Relaxed point defects in Mo3Zn3N (Fd-3m)

Each is one defect in a periodic cell, named by the atoms that it adds and removes. Nearby atoms may have rearranged, and its site needn't be the most stable one. Unless it was free, the lattice is the bulk crystal's, which may come from another functional.

One interstitial H atom (HMo24N8Zn24), relaxed in r2SCAN with the lattice free:
57
Lattice="-5.631 0 5.631 5.6312 0.0002 5.6311 0.0002 11.2619 0.0002" pbc="T T T"
Mo -0.721 7.055 1.421
Mo -1.376 9.866 2.07
Zn 0.485 0.477 2.372
Zn 0.029 2.834 2.827
Zn -2.787 5.65 2.829
N 0.027 8.462 2.829
N -2.764 11.253 2.852
Zn -2.326 3.295 3.29
Zn -0.43 5.191 3.287
Mo 1.436 7.055 3.578
Mo -1.38 0.778 4.236
Mo 2.085 4.244 4.232
Mo -1.38 7.709 4.236
Mo -3.546 9.866 4.24
Mo 0.786 9.866 4.232
Mo 1.436 1.424 4.887
Mo -4.195 7.055 4.894
Zn -0.433 3.296 5.183
Zn -2.329 5.191 5.186
Zn 3.305 10.815 5.183
Zn -5.602 0.014 5.645
Zn -2.789 2.834 5.645
N 2.866 2.856 5.621
N -5.604 5.648 5.643
Zn 0.028 5.65 5.644
N -2.787 8.462 5.643
Zn 2.844 8.46 5.643
N 0.006 11.255 5.622
Zn -3.244 0.477 6.1
Zn -5.146 2.371 6.1
Zn 2.384 6.102 6.104
Zn 0.488 8.008 6.104
Mo 4.255 4.244 6.403
Mo -1.384 9.866 6.402
Mo -0.728 1.424 7.052
H 1.437 1.424 7.053
Mo 3.6 1.424 7.052
Mo 1.436 3.587 7.052
Mo -4.195 4.898 7.052
Mo -2.038 7.055 7.052
Mo -4.195 9.211 7.052
Mo 1.436 10.523 7.052
Mo -1.384 4.244 7.701
Zn -3.244 2.371 8.003
Zn 0.488 6.102 8
Zn 2.384 8.008 8
Zn -2.789 0.014 8.458
N 0.006 2.856 8.482
N -2.787 5.649 8.46
Zn 0.028 8.46 8.46
Zn -2.329 8.919 8.918
Zn -0.433 10.815 8.921
Mo 1.436 1.424 9.216
Mo -1.38 2.07 9.867
Mo 0.787 4.244 9.871
Mo -1.38 6.401 9.867
Zn -0.43 8.919 10.817

One interstitial C atom (CMo48N16Zn48), relaxed in r2SCAN with the lattice free:
113
Lattice="0 0.0002 -11.2733 11.2734 0.0001 0 -0.0001 -11.2733 0.0002" pbc="T T T"
N 8.457 -8.463 -11.269
N 0.007 -5.64 -11.269
N 2.826 -2.832 -11.269
N 5.649 -0.009 -11.269
Zn 2.37 -10.825 -10.813
Zn 0.464 -8.92 -10.813
Zn 8.002 -5.185 -10.814
Zn 6.104 -3.287 -10.814
Mo 9.867 -7.05 -10.517
Mo 4.24 -1.422 -10.517
Mo 4.898 -9.872 -9.865
Mo 9.209 -9.872 -9.865
Mo 7.053 -7.708 -9.865
Mo 1.417 -6.391 -9.865
Mo 3.581 -4.236 -9.865
Mo 10.525 -4.236 -9.865
Mo 1.417 -2.081 -9.865
Mo 7.053 -0.764 -9.865
Mo 4.239 -7.05 -9.212
Mo 9.868 -1.422 -9.212
Zn 0.464 -10.825 -8.917
Zn 2.37 -8.919 -8.917
Zn 6.104 -5.185 -8.916
Zn 8.002 -3.287 -8.916
Zn 0.01 -8.466 -8.45
N 5.65 -8.463 -8.461
N 2.826 -5.639 -8.461
Zn 8.461 -5.644 -8.457
N 0.008 -2.832 -8.461
Zn 5.645 -2.828 -8.457
Zn 2.824 -0.006 -8.45
N 8.457 -0.008 -8.461
Zn 8.919 -8.002 -7.999
Zn 10.819 -6.101 -7.999
Zn 3.288 -2.37 -7.999
Zn 5.188 -0.47 -7.999
Mo 7.053 -9.872 -7.709
Mo 1.417 -4.236 -7.709
Mo 9.848 -10.521 -7.071
Mo 4.259 -9.224 -7.071
Mo 2.065 -7.03 -7.071
Mo 6.401 -7.05 -7.051
Mo 4.239 -4.888 -7.051
Mo 9.868 -3.583 -7.051
Mo 0.768 -1.442 -7.071
Mo 7.706 -1.422 -7.051
Mo 1.417 -9.872 -6.354
Mo 7.053 -4.236 -6.393
Zn 10.809 -7.991 -6.109
Zn 8.919 -6.101 -6.099
Zn 5.188 -2.37 -6.099
Zn 3.298 -0.48 -6.109
N 2.933 -8.356 -5.744
N 11.173 -0.115 -5.744
Zn 8.468 -8.465 -5.635
Zn 0.01 -5.65 -5.635
N 5.65 -5.64 -5.637
Zn 2.824 -2.821 -5.635
N 8.458 -2.832 -5.638
Zn 5.639 -0.006 -5.635
Zn 8.001 -10.825 -5.181
Zn 6.105 -8.92 -5.181
Zn 2.37 -5.184 -5.181
Zn 0.464 -3.288 -5.181
Mo 4.259 -7.03 -4.877
Mo 9.848 -1.442 -4.877
C 1.418 -9.872 -4.229
Mo 3.543 -9.872 -4.228
Mo 10.564 -9.872 -4.228
Mo 1.417 -7.746 -4.228
Mo 7.053 -6.391 -4.228
Mo 4.898 -4.236 -4.228
Mo 9.209 -4.236 -4.228
Mo 7.054 -2.081 -4.228
Mo 1.417 -0.725 -4.228
Mo 9.847 -7.03 -3.579
Mo 4.26 -1.442 -3.579
Zn 6.105 -10.825 -3.275
Zn 8.001 -8.92 -3.275
Zn 0.464 -5.184 -3.275
Zn 2.37 -3.288 -3.275
Zn 5.639 -8.466 -2.821
Zn 2.824 -5.65 -2.821
N 8.457 -5.64 -2.819
Zn 0.01 -2.821 -2.821
N 5.65 -2.832 -2.819
Zn 8.468 -0.006 -2.821
N 11.174 -8.356 -2.712
N 2.933 -0.116 -2.711
Zn 5.188 -6.101 -2.357
Zn 8.919 -2.37 -2.357
Zn 3.298 -7.991 -2.347
Zn 10.809 -0.48 -2.347
Mo 1.417 -9.873 -2.102
Mo 7.054 -4.236 -2.063
Mo 4.259 -10.521 -1.385
Mo 9.847 -9.224 -1.385
Mo 0.768 -7.03 -1.386
Mo 7.706 -7.05 -1.405
Mo 9.867 -4.888 -1.405
Mo 4.24 -3.584 -1.406
Mo 2.065 -1.442 -1.386
Mo 6.401 -1.422 -1.405
Mo 7.053 -9.873 -0.746
Mo 1.417 -4.236 -0.747
Zn 5.188 -8.002 -0.457
Zn 3.288 -6.101 -0.457
Zn 10.819 -2.37 -0.457
Zn 8.919 -0.47 -0.457
Zn 2.824 -8.466 -0.006
Zn 5.645 -5.644 0.001
Zn 8.461 -2.828 0.001
Zn 0.01 -0.006 -0.006

One interstitial O atom (Mo48N16OZn48), relaxed in r2SCAN with the lattice free:
113
Lattice="-0.0175 -0.0175 -11.2795 11.2795 -0.0175 0.0175 0.0175 -11.2795 -0.0175" pbc="T T T"
Zn 0.008 -11.292 -11.293
N 8.437 -8.473 -11.268
N 2.827 -2.863 -11.268
Zn 2.848 -8.452 -11.246
Zn 2.373 -10.84 -10.829
Zn 0.46 -8.927 -10.829
Zn 7.993 -5.207 -10.823
Zn 6.093 -3.307 -10.823
Mo 9.861 -7.074 -10.527
Mo 4.226 -1.439 -10.527
Mo 4.904 -9.893 -9.876
Mo 9.207 -9.892 -9.885
Mo 7.038 -7.73 -9.868
Mo 1.407 -6.396 -9.876
Mo 3.57 -4.262 -9.868
Mo 10.518 -4.267 -9.863
Mo 1.408 -2.093 -9.885
Mo 7.033 -0.782 -9.863
Mo 4.227 -7.073 -9.221
Mo 9.857 -1.443 -9.219
Zn 0.458 -10.842 -8.936
Zn 2.36 -8.94 -8.917
Zn 6.091 -5.209 -8.921
Zn 7.993 -3.307 -8.923
N 5.626 -8.481 -8.456
Zn 11.277 -8.495 -8.462
N 2.819 -5.674 -8.456
Zn 8.451 -5.664 -8.466
N -0.005 -2.842 -8.482
Zn 5.636 -2.849 -8.466
Zn 2.805 -0.023 -8.462
N 8.441 -0.025 -8.464
Zn 8.915 -8.022 -8.021
Zn 10.814 -6.132 -7.998
Zn 3.278 -2.385 -8.021
Zn 5.168 -0.486 -7.998
Mo 7.046 -9.893 -7.734
Mo 1.407 -4.254 -7.734
Mo 9.853 -10.547 -7.066
Mo 4.22 -9.229 -7.051
Mo 2.071 -7.08 -7.051
Mo 6.391 -7.073 -7.057
Mo 4.227 -4.909 -7.057
Mo 9.861 -3.603 -7.056
Mo 0.753 -1.447 -7.066
Mo 7.697 -1.439 -7.056
Mo 1.404 -9.896 -6.436
Mo 7.038 -4.262 -6.4
Zn 10.821 -8.012 -6.118
Zn 8.915 -6.109 -6.108
Zn 5.191 -2.385 -6.108
Zn 3.288 -0.479 -6.118
Zn 8.416 -8.452 -5.678
Zn 2.848 -2.884 -5.678
N 8.437 -2.863 -5.658
N 11.248 -0.052 -5.68
N 2.792 -8.508 -5.623
N 5.626 -5.674 -5.649
Zn 11.277 -5.668 -5.636
Zn 5.632 -0.023 -5.636
Zn 7.999 -10.84 -5.203
Zn 6.087 -8.94 -5.19
Zn 2.36 -5.213 -5.19
Zn 0.46 -3.301 -5.203
Mo 4.22 -7.08 -4.901
Mo 9.839 -1.462 -4.94
Mo 10.421 -9.818 -4.312
Mo 1.482 -0.879 -4.312
Mo 3.606 -9.896 -4.234
Mo 1.404 -7.694 -4.234
Mo 7.046 -6.396 -4.237
Mo 4.904 -4.254 -4.237
Mo 9.207 -4.246 -4.239
Mo 7.054 -2.093 -4.239
Mo 9.853 -7.065 -3.584
Mo 4.235 -1.447 -3.584
O 0.586 -10.714 -3.416
Zn 6.105 -10.842 -3.289
Zn 7.999 -8.927 -3.29
Zn 0.458 -5.195 -3.289
Zn 2.373 -3.301 -3.29
Zn 8.463 -11.292 -2.839
Zn 5.649 -8.477 -2.828
N 11.265 -8.433 -2.799
Zn 2.823 -5.651 -2.828
N 8.458 -5.648 -2.826
Zn 0.008 -2.837 -2.839
N 5.652 -2.842 -2.826
N 2.867 -0.035 -2.799
Zn 3.305 -7.995 -2.372
Zn 5.185 -6.115 -2.365
Zn 8.907 -2.393 -2.373
Zn 10.726 -0.574 -2.259
Mo 7.051 -4.249 -2.069
Mo 1.499 -9.801 -1.972
Mo 4.253 -10.529 -1.404
Mo 9.856 -9.173 -1.389
Mo 7.714 -7.056 -1.412
Mo 0.771 -7.047 -1.404
Mo 9.875 -4.894 -1.408
Mo 4.244 -3.586 -1.412
Mo 2.128 -1.444 -1.389
Mo 6.406 -1.425 -1.408
Mo 7.072 -9.874 -0.758
Mo 1.426 -4.228 -0.758
Zn 5.208 -8.004 -0.466
Zn 3.296 -6.092 -0.466
Zn 10.84 -2.393 -0.44
Zn 8.907 -0.46 -0.44
N 0.013 -5.631 -0.009
Zn 5.653 -5.647 -0.002
Zn 8.472 -2.828 -0.006
N 5.652 -0.008 0.008

One interstitial F atom (FMo48N16Zn48), relaxed in r2SCAN with the lattice free:
113
Lattice="0.0054 0.0017 -11.2943 11.2803 -0.0215 -0.0054 0.0215 -11.3021 0.0017" pbc="T T T"
N 8.452 -8.526 -11.269
Zn 5.652 -5.656 -11.295
N 0.037 -5.635 -11.283
N 2.834 -2.831 -11.288
Zn 0.017 -0.01 -11.285
N 5.647 -0.019 -11.292
Zn 0.508 -8.952 -10.902
Zn 8.014 -5.2 -10.857
Zn 2.407 -10.856 -10.832
Zn 6.105 -3.289 -10.833
Mo 9.888 -7.085 -10.619
Mo 4.243 -1.424 -10.539
Mo 4.92 -9.903 -9.885
Mo 9.235 -9.914 -9.901
Mo 7.067 -7.737 -9.899
Mo 1.445 -6.406 -9.906
Mo 10.541 -4.252 -9.902
Mo 3.595 -4.242 -9.884
Mo 1.427 -2.068 -9.883
Mo 7.06 -0.769 -9.885
Mo 4.252 -7.072 -9.223
Mo 9.879 -1.432 -9.232
Zn 0.493 -10.851 -8.927
Zn 2.398 -8.954 -8.939
Zn 6.11 -5.197 -8.935
Zn 8.004 -3.296 -8.941
Zn 0.025 -8.476 -8.642
N 5.67 -8.475 -8.479
N 2.838 -5.667 -8.478
Zn 8.474 -5.663 -8.531
N 11.281 -2.85 -8.486
Zn 5.65 -2.834 -8.475
Zn 2.835 -0.013 -8.477
N 8.48 -0.015 -8.48
Zn 10.832 -6.158 -8.078
Zn 8.938 -8.024 -8.049
Zn 3.298 -2.369 -8.019
Zn 5.194 -0.472 -8.022
Mo 1.439 -4.226 -7.758
Mo 7.078 -9.904 -7.731
Mo 9.896 -10.571 -7.063
Mo 4.277 -9.26 -7.085
Mo 2.087 -7.085 -7.077
Mo 6.417 -7.069 -7.066
Mo 4.239 -4.899 -7.069
Mo 9.866 -3.581 -7.08
Mo 0.774 -1.426 -7.077
Mo 7.708 -1.411 -7.077
Mo 1.471 -9.931 -6.41
Zn 10.899 -8.176 -6.377
Mo 7.04 -4.225 -6.407
Zn 8.882 -6.07 -6.182
Zn 5.187 -2.37 -6.114
Zn 3.3 -0.487 -6.113
Zn 0.046 -5.451 -5.845
Zn 5.677 -11.31 -5.656
N 2.875 -8.508 -5.687
Zn 8.475 -8.482 -5.697
N 5.651 -5.655 -5.657
Zn 2.832 -2.854 -5.658
N 8.458 -2.818 -5.669
N 0.019 -0.02 -5.666
Zn 8.032 -10.849 -5.194
Zn 6.126 -8.945 -5.197
Zn 2.37 -5.224 -5.187
Zn 0.469 -3.232 -5.164
Mo 4.254 -7.081 -4.905
Mo 9.872 -1.42 -4.901
F 10.715 -7.091 -4.685
Mo 3.616 -9.901 -4.252
Mo 1.527 -7.799 -4.279
Mo 7.068 -6.395 -4.271
Mo 9.188 -4.211 -4.271
Mo 10.569 -9.984 -4.248
Mo 4.887 -4.245 -4.247
Mo 7.051 -2.074 -4.245
Mo 1.426 -0.776 -4.25
Mo 4.242 -1.424 -3.575
Zn 6.127 -10.852 -3.289
Zn 8.033 -8.953 -3.322
Zn 0.478 -5.146 -3.291
Zn 2.377 -3.287 -3.282
N 0.127 -8.599 -2.845
Zn 5.671 -8.489 -2.832
Mo 9.839 -7.109 -2.782
Zn 2.83 -5.658 -2.826
N 8.37 -5.556 -2.831
Zn 0.01 -2.81 -2.808
N 5.635 -2.83 -2.83
N 2.84 -0.018 -2.837
Zn 8.46 -0.018 -2.825
Zn 3.318 -8.034 -2.368
Zn 5.19 -6.117 -2.381
Zn 8.917 -2.374 -2.37
Zn 10.838 -0.495 -2.363
Mo 1.475 -9.941 -2.038
Mo 7.022 -4.219 -2.045
Mo 4.263 -10.575 -1.419
Mo 9.903 -9.308 -1.425
Mo 0.802 -7.077 -1.444
Mo 7.667 -7.065 -1.426
Mo 9.877 -4.88 -1.43
Mo 4.237 -3.576 -1.413
Mo 2.092 -1.42 -1.414
Mo 6.387 -1.424 -1.419
Mo 7.054 -9.926 -0.747
Mo 1.437 -4.225 -0.75
Zn 5.193 -8.039 -0.464
Zn 3.303 -6.107 -0.465
Zn 10.838 -2.378 -0.456
Zn 8.914 -0.494 -0.46
Zn 2.855 -8.488 -0.001
Zn 8.462 -2.842 -0.004

One interstitial Al atom (AlMo48N16Zn48), relaxed in r2SCAN with the lattice free:
113
Lattice="0.015 -0.0038 -11.2854 11.2854 0.0038 -0.015 -0.0038 -11.3444 -0.0038" pbc="T T T"
Zn 2.856 -8.527 -11.287
N 8.491 -8.531 -11.294
N 0.035 -5.693 -11.283
Zn 5.683 -5.705 -11.274
Zn 8.492 -2.862 -11.263
Zn 2.408 -10.899 -10.84
Zn 0.499 -9.001 -10.833
Zn 8.047 -5.229 -10.834
Zn 6.134 -3.332 -10.823
Mo 9.915 -7.13 -10.571
Mo 4.271 -1.448 -10.551
Mo 9.238 -9.968 -9.918
Mo 4.901 -9.949 -9.882
Mo 7.069 -7.804 -9.888
Mo 1.474 -6.457 -9.903
Mo 3.617 -4.291 -9.869
Mo 1.488 -2.065 -9.912
Mo 7.05 -0.765 -9.907
Mo 10.601 -4.29 -9.845
Mo 9.879 -1.388 -9.369
Mo 4.257 -7.117 -9.218
Zn 0.507 -10.948 -8.941
Zn 2.397 -8.996 -8.927
Zn 6.123 -5.229 -8.91
Zn 8.114 -3.389 -8.843
N 0.13 -2.724 -8.56
N 8.434 -11.322 -8.523
Zn 0.024 -8.685 -8.465
N 5.663 -8.531 -8.466
Zn 8.412 -5.911 -8.545
N 2.839 -5.69 -8.454
Zn 5.694 -2.862 -8.465
Zn 2.867 -0.022 -8.471
Zn 10.944 -6.405 -8.13
Zn 8.949 -8.186 -8.008
Zn 3.315 -2.428 -8.007
Zn 5.179 -0.484 -8.025
Mo 7.039 -9.968 -7.719
Mo 1.371 -4.303 -7.723
Mo 9.896 -10.728 -7.061
Mo 4.251 -9.283 -7.051
Mo 2.09 -7.123 -7.053
Mo 4.256 -4.946 -7.052
Zn 9.851 -4.695 -7.107
Mo 9.907 -2.388 -7.05
Mo 7.588 -1.388 -7.079
Mo 6.387 -7.13 -7.042
Mo 0.926 -1.385 -7.021
Mo 1.472 -9.969 -6.387
Mo 7.112 -4.29 -6.356
Zn 10.831 -8.203 -6.126
Zn 5.195 -2.42 -6.09
Zn 3.338 -0.48 -6.071
Zn 8.827 -6.405 -6.013
N 0.075 -11.324 -5.582
Zn 8.477 -8.681 -5.648
N 2.836 -8.521 -5.638
Al 0.074 -5.885 -5.583
N 5.659 -5.689 -5.637
Zn 2.827 -2.854 -5.631
Zn 5.65 -0.02 -5.625
N 8.382 -2.72 -5.542
Zn 8.001 -10.944 -5.164
Zn 6.109 -8.997 -5.173
Zn 2.404 -5.219 -5.18
Zn 0.417 -3.364 -5.24
Mo 4.252 -7.12 -4.878
Mo 9.921 -1.381 -4.745
Mo 9.219 -4.3 -4.301
Mo 10.555 -9.965 -4.2
Mo 3.605 -9.942 -4.221
Mo 1.429 -7.77 -4.227
Mo 7.039 -6.454 -4.198
Mo 4.896 -4.286 -4.224
Mo 7.03 -2.061 -4.184
Mo 1.47 -0.761 -4.186
Mo 9.89 -7.119 -3.581
Mo 4.249 -1.443 -3.54
Zn 6.102 -10.895 -3.264
Zn 8.015 -8.992 -3.275
Zn 0.477 -5.219 -3.253
Zn 2.387 -3.322 -3.27
N 0.019 -8.521 -2.821
Zn 5.655 -8.523 -2.816
Zn 2.837 -5.698 -2.819
N 8.488 -5.686 -2.833
Zn 0.025 -2.854 -2.83
N 5.648 -2.868 -2.8
N 2.853 -0.004 -2.803
Zn 8.471 -0.018 -2.805
Zn 3.295 -8.065 -2.361
Zn 8.935 -2.425 -2.356
Zn 5.192 -6.154 -2.347
Zn 10.871 -0.477 -2.333
Mo 1.435 -9.942 -2.051
Mo 7.073 -4.288 -2.055
Mo 4.247 -10.589 -1.409
Mo 9.891 -9.279 -1.421
Mo 0.778 -7.119 -1.405
Mo 7.724 -7.114 -1.415
Mo 9.89 -4.942 -1.416
Mo 4.252 -3.619 -1.404
Mo 2.117 -1.443 -1.408
Mo 6.391 -1.445 -1.401
Mo 7.06 -9.945 -0.77
Mo 1.433 -4.286 -0.761
Zn 5.197 -8.066 -0.46
Zn 3.31 -6.154 -0.464
Zn 10.852 -2.416 -0.476
Zn 8.917 -0.48 -0.492
N 2.857 -2.868 -0.009
Zn 0.031 -0.02 -0.007
N 5.649 -0.005 -0.007
